Relaxed structures: I41/amd Sn(101) on Fm-3m Rh2P(111)

4 cells of Sn(101) on 6 of Rh2P(111), with [10-1] along [1-21]; the film is strained by +1.3% and −0.1% in the plane and −0.4% along its normal. The learned potential PET-MAD placed the film on the substrate, for up to three pairs of terminations. DFT then relaxed up to 6 Å on each side of the interface, with the rest of the substrate held and the rest of the film rigid, and the same atoms of each slab alone.

The interface (P24Rh48Sn40), relaxed in r2SCAN+rVV10:
112
Lattice="0 6.7336 0 -11.663 0 0 0 0 38.4" pbc="T T F"
Rh -11.66 2.241 6.987
Rh -7.772 2.241 6.987
Rh -3.885 2.241 6.987
Rh -9.716 5.608 6.987
Rh -5.828 5.608 6.987
Rh -1.941 5.608 6.987
P -9.717 3.364 7.709
P -5.83 3.364 7.709
P -1.942 3.364 7.709
P -11.661 6.731 7.709
P -7.773 6.731 7.709
P -3.886 6.731 7.709
Rh -9.717 1.121 8.523
Rh -5.829 1.121 8.523
Rh -1.942 1.121 8.523
Rh -11.661 4.487 8.523
Rh -7.773 4.487 8.523
Rh -3.885 4.487 8.523
Rh -7.775 0 10.087
Rh -3.887 0 10.087
Rh 0.001 0 10.087
Rh -9.718 3.366 10.087
Rh -5.831 3.366 10.087
Rh -1.943 3.366 10.087
P -9.72 1.124 10.878
P -5.832 1.124 10.878
P -1.944 1.124 10.878
P -7.776 4.49 10.878
P -3.888 4.49 10.878
P -0.001 4.49 10.878
Rh -7.775 2.244 11.662
Rh -3.888 2.244 11.662
Rh 0 2.244 11.662
Rh -9.719 5.611 11.662
Rh -5.832 5.611 11.662
Rh -1.944 5.611 11.662
Rh -5.832 1.12 13.248
Rh 0 4.495 13.243
Rh -9.72 1.125 13.257
Rh -1.943 1.125 13.257
Rh -7.779 4.491 13.252
Rh -3.884 4.491 13.252
P -7.777 2.248 14.039
P -3.886 2.248 14.039
P 0 2.246 14.043
P -9.722 5.616 14.046
P -5.832 5.611 14.039
P -1.941 5.616 14.045
Rh -7.772 0.002 14.835
Rh -3.892 0.002 14.835
Rh -9.733 3.384 14.832
Rh -5.832 3.363 14.822
Rh -1.929 3.384 14.831
Rh 0 6.722 14.844
Rh 0 2.215 16.442
Rh -7.809 2.276 16.428
Rh -3.854 2.276 16.426
Rh -5.832 5.574 16.445
Rh -9.699 5.634 16.47
Rh -1.965 5.634 16.469
P -7.742 0.02 17.165
P -3.92 0.019 17.163
P -5.832 3.345 17.158
P -9.738 3.402 17.166
P -1.927 3.402 17.164
P 0 6.709 17.197
Rh -5.829 1.148 17.916
Rh -0.002 4.438 18.048
Rh -9.713 1.152 18.105
Rh -1.952 1.151 18.104
Rh -7.767 4.472 18.148
Rh -3.896 4.472 18.148
Sn -0.002 2.105 19.673
Sn -9.059 6.03 19.913
Sn -2.592 6.022 19.91
Sn -8.316 2.538 19.976
Sn -3.361 2.528 19.97
Sn -5.83 4.94 19.969
Sn -5.842 1.047 20.579
Sn -11.656 5.011 20.683
Sn -0.003 2.823 22.645
Sn -5.834 3.434 22.566
Sn -8.677 6.128 22.848
Sn -2.987 6.124 22.844
Sn -8.759 3.179 22.962
Sn -2.91 3.174 22.957
Sn -0.002 6.678 23.216
Sn -5.831 0.192 23.421
Sn -8.749 1.22 25.372
Sn -2.918 1.22 25.372
Sn -5.834 4.587 25.372
Sn -0.002 4.587 25.372
Sn -5.835 1.626 26.075
Sn -0.004 1.626 26.075
Sn -8.751 4.993 26.075
Sn -2.92 4.993 26.075
Sn -8.75 2.772 28.216
Sn -2.918 2.772 28.216
Sn -5.834 6.139 28.216
Sn -0.003 6.139 28.216
Sn -5.835 3.159 28.829
Sn -0.004 3.159 28.829
Sn -8.751 6.526 28.829
Sn -2.92 6.526 28.829
Sn -11.657 0.899 30.9
Sn -5.825 0.899 30.9
Sn -8.741 4.266 30.9
Sn -2.909 4.266 30.9
Sn -8.744 1.369 31.441
Sn -2.912 1.369 31.441
Sn -11.659 4.736 31.441
Sn -5.828 4.736 31.441

The strained slab of I41/amd Sn(101) alone (Sn40), relaxed in r2SCAN+rVV10:
40
Lattice="0 6.7336 0 -11.663 0 0 0 0 25.6" pbc="T T F"
Sn -5.831 1.507 7.244
Sn 0 1.506 7.243
Sn -8.748 4.873 7.244
Sn -2.917 4.874 7.244
Sn -8.747 1.964 7.579
Sn -2.916 1.964 7.579
Sn -5.833 5.331 7.58
Sn -0.001 5.33 7.58
Sn -11.66 3.252 9.735
Sn -5.829 3.252 9.735
Sn -8.745 6.619 9.735
Sn -2.913 6.619 9.735
Sn -11.661 0.215 10.246
Sn -5.829 0.215 10.246
Sn -8.745 3.581 10.246
Sn -2.913 3.581 10.246
Sn -8.738 1.414 12.431
Sn -2.906 1.414 12.431
Sn -11.654 4.781 12.431
Sn -5.822 4.781 12.431
Sn -11.655 1.82 13.135
Sn -5.824 1.82 13.135
Sn -8.74 5.186 13.135
Sn -2.908 5.186 13.135
Sn -8.739 2.966 15.276
Sn -2.907 2.966 15.276
Sn -11.654 6.333 15.276
Sn -5.823 6.333 15.276
Sn -11.656 3.353 15.888
Sn -5.824 3.353 15.888
Sn -8.74 6.72 15.888
Sn -2.908 6.72 15.888
Sn -11.645 1.093 17.96
Sn -5.814 1.093 17.96
Sn -8.73 4.46 17.96
Sn -2.898 4.46 17.96
Sn -8.732 1.563 18.501
Sn -2.901 1.563 18.501
Sn -11.648 4.93 18.501
Sn -5.817 4.93 18.501
